Relaxed structures: P4/nmm ThOS(001) on P4mm BaTiO3(100)

5 cells of ThOS(001) on 5 of BaTiO3(100), with [1-20] along [02-1]; the film is strained by +1.8% and +0.2% in the plane and −0.9% along its normal. The learned potential PET-MAD placed the film on the substrate, for up to three pairs of terminations. DFT then relaxed up to 6 Å on each side of the interface, with the rest of the substrate held and the rest of the film rigid, and the same atoms of each slab alone.

The interface (25 Ba, 115 O, 40 S, 40 Th and 25 Ti atoms), relaxed in r2SCAN+rVV10:
245
Lattice="-7.9523 4.0379 0 -3.9762 -8.0758 0 0 0 60.48" pbc="T T F"
Ba -3.967 -8.055 7.642
O -5.971 -6.108 7.597
Ba -7.943 -4.018 7.642
Ba -3.967 -4.018 7.642
O -9.947 -2.07 7.597
O -5.971 -2.07 7.597
O -1.995 -2.07 7.597
Ba -7.943 0.02 7.642
Ba -3.966 0.02 7.642
O -5.971 1.968 7.597
O -3.985 -6.096 9.508
Ti -5.949 -6.001 9.49
O -9.943 -4.107 9.5
O -5.966 -4.107 9.5
O -7.961 -2.058 9.508
O -3.985 -2.058 9.508
Ti -9.925 -1.964 9.49
Ti -5.949 -1.964 9.49
Ti -1.972 -1.964 9.49
O -9.943 -0.069 9.5
O -5.966 -0.069 9.5
O -1.99 -0.069 9.5
O -7.961 1.98 9.508
O -3.985 1.98 9.508
Ti -5.949 2.074 9.49
Ba -3.973 -8.062 11.547
O -5.966 -6.103 11.537
Ba -7.949 -4.024 11.547
Ba -3.973 -4.024 11.547
O -9.943 -2.065 11.537
O -5.966 -2.065 11.537
O -1.99 -2.065 11.537
Ba -7.949 0.014 11.547
Ba -3.973 0.014 11.547
O -5.966 1.973 11.537
O -3.976 -6.101 13.508
Ti -5.964 -5.989 13.508
O -9.94 -4.123 13.508
O -5.964 -4.123 13.508
O -7.952 -2.064 13.508
O -3.976 -2.063 13.508
Ti -9.94 -1.951 13.508
Ti -5.964 -1.951 13.508
Ti -1.988 -1.951 13.508
O -9.94 -0.085 13.508
O -5.964 -0.085 13.508
O -1.988 -0.085 13.508
O -7.952 1.974 13.508
O -3.976 1.974 13.508
Ti -5.964 2.087 13.508
Ba -3.976 -8.063 15.496
O -5.964 -6.101 15.496
Ba -7.952 -4.025 15.496
Ba -3.976 -4.025 15.496
O -9.94 -2.064 15.496
O -5.964 -2.063 15.496
O -1.988 -2.063 15.496
Ba -7.952 0.013 15.496
Ba -3.976 0.013 15.496
O -5.964 1.974 15.496
O -3.976 -6.101 17.484
Ti -5.964 -5.989 17.484
O -9.94 -4.123 17.484
O -5.964 -4.123 17.484
O -7.952 -2.064 17.484
O -3.976 -2.063 17.484
Ti -9.94 -1.951 17.484
Ti -5.964 -1.951 17.484
Ti -1.988 -1.951 17.484
O -9.94 -0.085 17.484
O -5.964 -0.085 17.484
O -1.988 -0.085 17.484
O -7.952 1.974 17.484
O -3.976 1.974 17.484
Ti -5.964 2.087 17.484
Ba -3.976 -8.063 19.472
O -5.964 -6.101 19.472
Ba -7.952 -4.025 19.472
Ba -3.976 -4.025 19.472
O -9.94 -2.064 19.472
O -5.964 -2.063 19.472
O -1.988 -2.063 19.472
Ba -7.952 0.013 19.472
Ba -3.976 0.013 19.472
O -5.964 1.974 19.472
O -5.981 -4.094 21.435
O -7.984 -2.057 21.447
Ti -5.928 -1.962 21.421
O -7.998 1.953 21.447
O -4.02 1.965 21.44
O -3.989 -6.099 21.457
Ti -5.902 -5.959 21.478
O -9.935 -4.13 21.473
O -4.038 -2.073 21.483
Ti -1.912 -1.958 21.452
Ti -9.894 -1.927 21.456
O -9.959 -0.087 21.457
O -5.99 -0.114 21.467
O -1.997 -0.112 21.481
Ti -5.889 2.086 21.468
O -6.01 -5.997 23.359
Ba -3.976 -0.03 23.411
O -6.016 1.932 23.428
Ba -7.871 3.987 23.444
Ba -7.944 -3.975 23.457
Ba -3.962 -4.027 23.481
O -1.977 -2.144 23.469
O -9.903 -2.011 23.47
Ba -7.914 0.009 23.532
O -6.062 -2.081 23.575
O -4.072 -6.086 25.162
O -7.92 -6.012 25.163
O -2.001 -0.111 25.177
Ti -5.864 -6.418 25.325
O -9.95 -4.139 25.34
O -4.097 -2.081 25.37
Ti -1.877 -2.088 25.4
Ti -9.915 -1.94 25.416
Ti -5.716 2.165 25.401
O -2.083 -4.088 25.526
Ti -5.857 -1.76 25.469
O -8.064 1.987 25.539
O -8.096 -2.112 25.583
O -5.895 0.003 25.57
O -6.05 -5.913 27.055
S -5.748 -2.946 27.766
S -10.927 -2.407 27.869
S -2.391 -1.131 27.898
S -5.092 2.285 27.93
S -8.031 -0.039 28.125
Th -6.052 -6.134 29.097
Th -2.817 -3.711 29.089
Th -8.417 -2.842 29.075
Th -5.296 -0.449 29.112
Th -7.652 2.713 29.106
O -4.438 -4.88 30.354
O -7.245 -4.477 30.364
O -10.019 -4.099 30.425
O -4.068 -2.097 30.41
O -0.849 0.315 30.383
O -3.678 0.712 30.392
O -1.293 -2.489 30.481
O -6.821 -1.692 30.457
O -9.626 -1.288 30.472
O -6.442 1.164 30.487
Th -3.253 -6.541 31.744
Th -5.636 -3.294 31.75
Th -2.481 -0.885 31.754
Th -8.036 -0.069 31.764
Th -4.858 2.378 31.751
S -6.046 -6.123 32.824
S -2.865 -3.701 32.824
S -8.432 -2.893 32.824
S -5.251 -0.47 32.824
S -7.636 2.76 32.824
S -3.261 -6.526 34.69
S -5.647 -3.296 34.69
S -2.466 -0.873 34.69
S -8.033 -0.065 34.69
S -4.852 2.357 34.69
Th -6.046 -6.124 35.77
Th -2.865 -3.702 35.77
Th -8.431 -2.894 35.77
Th -5.25 -0.471 35.77
Th -7.636 2.759 35.77
O -4.455 -4.912 37.103
O -7.239 -4.509 37.107
O -10.022 -4.105 37.103
O -1.275 -2.49 37.103
O -4.058 -2.086 37.107
O -6.841 -1.682 37.103
O -9.625 -1.278 37.107
O -0.877 0.337 37.107
O -3.66 0.741 37.103
O -6.444 1.145 37.107
Th -3.262 -6.527 38.438
Th -5.648 -3.296 38.438
Th -2.466 -0.873 38.438
Th -8.033 -0.066 38.438
Th -4.852 2.357 38.438
S -6.046 -6.123 39.519
S -2.865 -3.701 39.519
S -8.432 -2.893 39.519
S -5.251 -0.47 39.519
S -7.636 2.76 39.519
S -3.261 -6.526 41.385
S -5.647 -3.296 41.385
S -2.466 -0.873 41.385
S -8.033 -0.065 41.385
S -4.852 2.357 41.385
Th -6.046 -6.124 42.464
Th -2.865 -3.702 42.464
Th -8.431 -2.894 42.464
Th -5.25 -0.471 42.464
Th -7.636 2.759 42.464
O -4.455 -4.912 43.797
O -7.239 -4.509 43.801
O -10.022 -4.105 43.797
O -1.275 -2.49 43.797
O -4.058 -2.086 43.801
O -6.841 -1.682 43.797
O -9.625 -1.278 43.801
O -0.877 0.337 43.801
O -3.66 0.741 43.797
O -6.444 1.145 43.801
Th -3.262 -6.527 45.133
Th -5.648 -3.296 45.133
Th -2.466 -0.873 45.133
Th -8.033 -0.066 45.133
Th -4.852 2.357 45.133
S -6.046 -6.123 46.214
S -2.865 -3.701 46.214
S -8.432 -2.893 46.214
S -5.251 -0.47 46.214
S -7.636 2.76 46.214
S -3.261 -6.526 48.08
S -5.647 -3.296 48.08
S -2.466 -0.873 48.08
S -8.033 -0.065 48.08
S -4.852 2.357 48.08
Th -6.045 -6.125 49.156
Th -2.864 -3.702 49.156
Th -8.431 -2.895 49.156
Th -5.25 -0.472 49.156
Th -7.636 2.758 49.156
O -4.452 -4.914 50.477
O -7.236 -4.509 50.48
O -10.018 -4.107 50.477
O -1.271 -2.491 50.477
O -4.056 -2.086 50.48
O -6.837 -1.684 50.477
O -9.622 -1.279 50.48
O -0.875 0.337 50.48
O -3.656 0.739 50.477
O -6.441 1.144 50.48
Th -3.261 -6.53 51.787
Th -5.646 -3.3 51.787
Th -2.465 -0.877 51.787
Th -8.032 -0.069 51.787
Th -4.851 2.353 51.787
S -6.046 -6.122 52.906
S -2.865 -3.7 52.906
S -8.432 -2.892 52.906
S -5.251 -0.469 52.906
S -7.637 2.761 52.906

The strained slab of P4/nmm ThOS(001) alone (40 O, 40 S and 40 Th atoms), relaxed in r2SCAN+rVV10:
120
Lattice="-7.9523 4.0379 0 -3.9762 -8.0758 0 0 0 38.4" pbc="T T F"
S -3.269 -6.532 6.707
S -5.654 -3.3 6.707
S -2.473 -0.877 6.707
S -8.04 -0.07 6.707
S -4.859 2.354 6.707
Th -6.052 -6.129 7.844
Th -2.871 -3.707 7.844
Th -8.438 -2.9 7.843
Th -5.257 -0.477 7.844
Th -7.642 2.755 7.843
O -4.461 -4.916 9.174
O -7.245 -4.513 9.177
O -10.027 -4.109 9.174
O -1.28 -2.494 9.174
O -4.063 -2.09 9.177
O -6.846 -1.686 9.174
O -9.63 -1.283 9.177
O -0.883 0.332 9.178
O -3.666 0.737 9.174
O -6.449 1.14 9.177
Th -3.268 -6.532 10.499
Th -5.654 -3.302 10.499
Th -2.473 -0.879 10.499
Th -8.04 -0.072 10.499
Th -4.859 2.351 10.499
S -6.052 -6.128 11.573
S -2.871 -3.705 11.573
S -8.437 -2.897 11.573
S -5.256 -0.475 11.573
S -7.642 2.756 11.573
S -3.267 -6.53 13.439
S -5.652 -3.3 13.439
S -2.472 -0.877 13.439
S -8.038 -0.07 13.439
S -4.857 2.353 13.439
Th -6.051 -6.129 14.518
Th -2.87 -3.706 14.518
Th -8.437 -2.899 14.518
Th -5.256 -0.476 14.518
Th -7.642 2.755 14.518
O -4.461 -4.917 15.851
O -7.245 -4.513 15.855
O -10.028 -4.109 15.851
O -1.28 -2.494 15.851
O -4.064 -2.09 15.855
O -6.847 -1.686 15.851
O -9.631 -1.283 15.855
O -0.883 0.332 15.855
O -3.666 0.736 15.851
O -6.45 1.14 15.855
Th -3.268 -6.531 17.187
Th -5.653 -3.301 17.187
Th -2.472 -0.878 17.187
Th -8.039 -0.07 17.187
Th -4.858 2.352 17.187
S -6.052 -6.128 18.267
S -2.871 -3.705 18.267
S -8.437 -2.897 18.267
S -5.256 -0.475 18.267
S -7.642 2.756 18.267
S -3.267 -6.53 20.133
S -5.652 -3.3 20.133
S -2.472 -0.877 20.133
S -8.038 -0.07 20.133
S -4.857 2.353 20.133
Th -6.051 -6.129 21.213
Th -2.87 -3.706 21.213
Th -8.437 -2.899 21.213
Th -5.256 -0.476 21.213
Th -7.642 2.755 21.213
O -4.461 -4.917 22.546
O -7.245 -4.513 22.55
O -10.028 -4.109 22.546
O -1.28 -2.494 22.546
O -4.064 -2.09 22.55
O -6.847 -1.686 22.546
O -9.631 -1.283 22.55
O -0.883 0.332 22.55
O -3.666 0.736 22.546
O -6.45 1.14 22.55
Th -3.268 -6.531 23.882
Th -5.653 -3.301 23.882
Th -2.472 -0.878 23.882
Th -8.039 -0.07 23.882
Th -4.858 2.352 23.882
S -6.052 -6.128 24.962
S -2.871 -3.705 24.962
S -8.437 -2.897 24.962
S -5.256 -0.475 24.962
S -7.642 2.756 24.962
S -3.267 -6.53 26.828
S -5.652 -3.3 26.828
S -2.472 -0.877 26.828
S -8.038 -0.07 26.828
S -4.857 2.353 26.828
Th -6.051 -6.13 27.904
Th -2.87 -3.707 27.904
Th -8.436 -2.899 27.904
Th -5.256 -0.476 27.904
Th -7.641 2.754 27.904
O -4.457 -4.919 29.226
O -7.242 -4.513 29.228
O -10.024 -4.111 29.226
O -1.276 -2.496 29.226
O -4.061 -2.091 29.228
O -6.843 -1.688 29.226
O -9.628 -1.283 29.228
O -0.88 0.332 29.228
O -3.662 0.734 29.226
O -6.447 1.14 29.228
Th -3.266 -6.535 30.536
Th -5.652 -3.304 30.536
Th -2.471 -0.882 30.536
Th -8.038 -0.074 30.536
Th -4.857 2.349 30.536
S -6.052 -6.127 31.654
S -2.871 -3.704 31.654
S -8.438 -2.897 31.654
S -5.257 -0.474 31.654
S -7.643 2.756 31.654

The interface (25 Ba, 115 O, 40 S, 40 Th and 25 Ti atoms), relaxed in r2SCAN+rVV10:
245
Lattice="-7.9523 4.0379 0 -3.9762 -8.0758 0 0 0 60.48" pbc="T T F"
O -3.88 -6.147 7.205
O -9.894 -4.188 7.227
O -5.917 -4.189 7.227
O -7.856 -2.109 7.205
O -3.88 -2.109 7.205
O -9.893 -0.151 7.227
O -5.917 -0.151 7.227
O -1.941 -0.151 7.227
O -7.856 1.929 7.205
O -3.88 1.929 7.205
Ti -6.04 -5.98 7.337
Ti -10.016 -1.942 7.337
Ti -6.04 -1.942 7.337
Ti -2.064 -1.942 7.337
Ti -6.04 2.096 7.337
Ba -7.971 -4.029 9.138
Ba -3.995 -4.029 9.138
Ba -7.971 0.009 9.138
Ba -3.995 0.009 9.138
Ba -0.019 0.009 9.138
O -5.942 -6.109 9.217
O -9.918 -2.072 9.217
O -5.942 -2.072 9.217
O -1.966 -2.072 9.217
O -5.942 1.966 9.217
O -3.928 -6.114 11.205
Ti -6.033 -5.975 11.222
O -9.921 -4.141 11.207
O -5.945 -4.141 11.207
O -7.904 -2.076 11.205
O -3.928 -2.076 11.205
Ti -10.009 -1.937 11.222
Ti -6.033 -1.937 11.222
Ti -2.057 -1.937 11.222
O -9.921 -0.103 11.207
O -5.945 -0.103 11.207
O -1.969 -0.103 11.207
O -7.904 1.962 11.205
O -3.928 1.962 11.205
Ti -6.033 2.101 11.222
Ba -3.976 -8.063 13.191
O -5.964 -6.101 13.191
Ba -7.952 -4.025 13.191
Ba -3.976 -4.025 13.191
O -9.94 -2.064 13.191
O -5.964 -2.063 13.191
O -1.988 -2.063 13.191
Ba -7.952 0.013 13.191
Ba -3.976 0.013 13.191
O -5.964 1.974 13.191
O -3.976 -6.101 15.179
Ti -5.964 -5.989 15.179
O -9.94 -4.123 15.179
O -5.964 -4.123 15.179
O -7.952 -2.064 15.179
O -3.976 -2.063 15.179
Ti -9.94 -1.951 15.179
Ti -5.964 -1.951 15.179
Ti -1.988 -1.951 15.179
O -9.94 -0.085 15.179
O -5.964 -0.085 15.179
O -1.988 -0.085 15.179
O -7.952 1.974 15.179
O -3.976 1.974 15.179
Ti -5.964 2.087 15.179
Ba -3.976 -8.063 17.167
O -5.964 -6.101 17.167
Ba -7.952 -4.025 17.167
Ba -3.976 -4.025 17.167
O -9.94 -2.064 17.167
O -5.964 -2.063 17.167
O -1.988 -2.063 17.167
Ba -7.952 0.013 17.167
Ba -3.976 0.013 17.167
O -5.964 1.974 17.167
O -3.976 -6.101 19.155
Ti -5.964 -5.989 19.155
O -9.94 -4.123 19.155
O -5.964 -4.123 19.155
O -7.952 -2.064 19.155
O -3.976 -2.063 19.155
Ti -9.94 -1.951 19.155
Ti -5.964 -1.951 19.155
Ti -1.988 -1.951 19.155
O -9.94 -0.085 19.155
O -5.964 -0.085 19.155
O -1.988 -0.085 19.155
O -7.952 1.974 19.155
O -3.976 1.974 19.155
Ti -5.964 2.087 19.155
Ba -3.974 -8.064 21.126
O -5.962 -6.099 21.114
Ba -7.948 -4.027 21.126
Ba -3.973 -4.029 21.132
O -9.945 -2.06 21.115
O -5.964 -2.068 21.113
O -1.994 -2.066 21.113
Ba -7.952 0.008 21.126
Ba -3.973 0.009 21.125
O -5.967 1.971 21.098
O -9.946 -4.098 23.141
O -7.959 -2.057 23.149
O -5.963 -0.069 23.138
O -7.964 1.98 23.129
O -3.981 1.987 23.129
O -3.988 -6.092 23.166
Ti -5.958 -6.004 23.192
O -5.962 -4.102 23.172
O -3.98 -2.062 23.161
Ti -9.924 -1.977 23.193
Ti -5.951 -1.957 23.187
Ti -1.963 -1.962 23.188
O -9.947 -0.073 23.173
O -1.992 -0.065 23.158
Ti -5.948 2.077 23.177
Ba -7.958 0.02 25.05
Ba -3.975 0 25.05
O -5.971 1.968 25.022
Ba -3.969 -8.045 25.055
O -6 -6.104 25.069
Ba -7.928 -4.024 25.054
Ba -3.966 -4.015 25.051
O -9.939 -2.092 25.069
O -1.967 -2.062 25.067
O -5.969 -2.036 25.067
S -4.35 -6.874 28.327
S -6.763 -3.66 28.326
S -3.601 -1.198 28.324
S -9.139 -0.377 28.323
S -5.963 2.023 28.333
Th -7.158 -6.456 29.493
Th -3.975 -4.036 29.535
Th -9.544 -3.232 29.495
Th -6.359 -0.803 29.497
Th -8.745 2.422 29.493
O -5.563 -5.252 30.806
O -8.347 -4.843 30.812
O -11.132 -4.438 30.809
O -2.387 -2.82 30.805
O -5.172 -2.423 30.808
O -7.951 -2.017 30.797
O -10.73 -1.611 30.808
O -1.987 0.001 30.803
O -4.771 0.404 30.808
O -7.556 0.808 30.811
Th -5.963 2.021 32.15
Th -4.373 -6.869 32.157
Th -6.764 -3.632 32.158
Th -3.577 -1.204 32.157
Th -9.139 -0.402 32.158
S -7.156 -6.459 33.205
S -3.975 -4.036 33.205
S -9.542 -3.229 33.205
S -0.794 -1.613 33.205
S -6.361 -0.806 33.205
S -4.371 -6.862 35.071
S -6.757 -3.631 35.071
S -3.576 -1.209 35.071
S -9.143 -0.401 35.071
S -5.962 2.022 35.071
Th -7.156 -6.46 36.15
Th -3.975 -4.037 36.15
Th -9.541 -3.23 36.15
Th -0.794 -1.615 36.15
Th -6.361 -0.807 36.15
O -2.783 -5.652 37.487
O -5.566 -5.248 37.483
O -8.35 -4.844 37.487
O -11.132 -4.44 37.483
O -2.385 -2.825 37.483
O -5.169 -2.421 37.487
O -7.952 -2.018 37.483
O -1.988 0.001 37.487
O -4.771 0.405 37.483
O -7.554 0.809 37.487
Th -4.372 -6.862 38.819
Th -6.758 -3.632 38.819
Th -3.577 -1.209 38.819
Th -9.143 -0.401 38.819
Th -5.963 2.021 38.819
S -7.156 -6.459 39.899
S -3.975 -4.036 39.899
S -9.542 -3.229 39.899
S -0.794 -1.613 39.899
S -6.361 -0.806 39.899
S -4.371 -6.862 41.765
S -6.757 -3.631 41.765
S -3.576 -1.209 41.765
S -9.143 -0.401 41.765
S -5.962 2.022 41.765
Th -7.156 -6.46 42.845
Th -3.975 -4.037 42.845
Th -9.541 -3.23 42.845
Th -0.794 -1.615 42.845
Th -6.361 -0.807 42.845
O -2.783 -5.652 44.182
O -5.566 -5.248 44.178
O -8.35 -4.844 44.182
O -11.132 -4.44 44.178
O -2.385 -2.825 44.178
O -5.169 -2.421 44.182
O -7.952 -2.018 44.178
O -1.988 0.001 44.182
O -4.771 0.405 44.178
O -7.554 0.809 44.182
Th -4.372 -6.862 45.513
Th -6.758 -3.632 45.513
Th -3.577 -1.209 45.513
Th -9.143 -0.401 45.513
Th -5.963 2.021 45.513
S -7.156 -6.459 46.594
S -3.975 -4.036 46.594
S -9.542 -3.229 46.594
S -0.794 -1.613 46.594
S -6.361 -0.806 46.594
S -4.371 -6.862 48.46
S -6.757 -3.631 48.46
S -3.576 -1.209 48.46
S -9.143 -0.401 48.46
S -5.962 2.022 48.46
Th -3.974 -4.038 49.536
Th -9.541 -3.23 49.536
Th -6.36 -0.808 49.536
Th -3.179 1.615 49.536
Th -8.746 2.423 49.536
O -5.562 -5.25 50.857
O -8.347 -4.845 50.86
O -11.129 -4.442 50.857
O -2.381 -2.827 50.857
O -5.166 -2.422 50.86
O -7.948 -2.019 50.857
O -10.732 -1.614 50.86
O -1.985 0.001 50.86
O -4.767 0.403 50.857
O -7.551 0.809 50.86
Th -4.371 -6.866 52.167
Th -6.756 -3.636 52.167
Th -3.576 -1.213 52.167
Th -9.142 -0.405 52.167
Th -5.961 2.018 52.167
S -7.157 -6.458 53.286
S -3.976 -4.035 53.286
S -9.542 -3.228 53.286
S -0.795 -1.613 53.286
S -6.362 -0.805 53.286
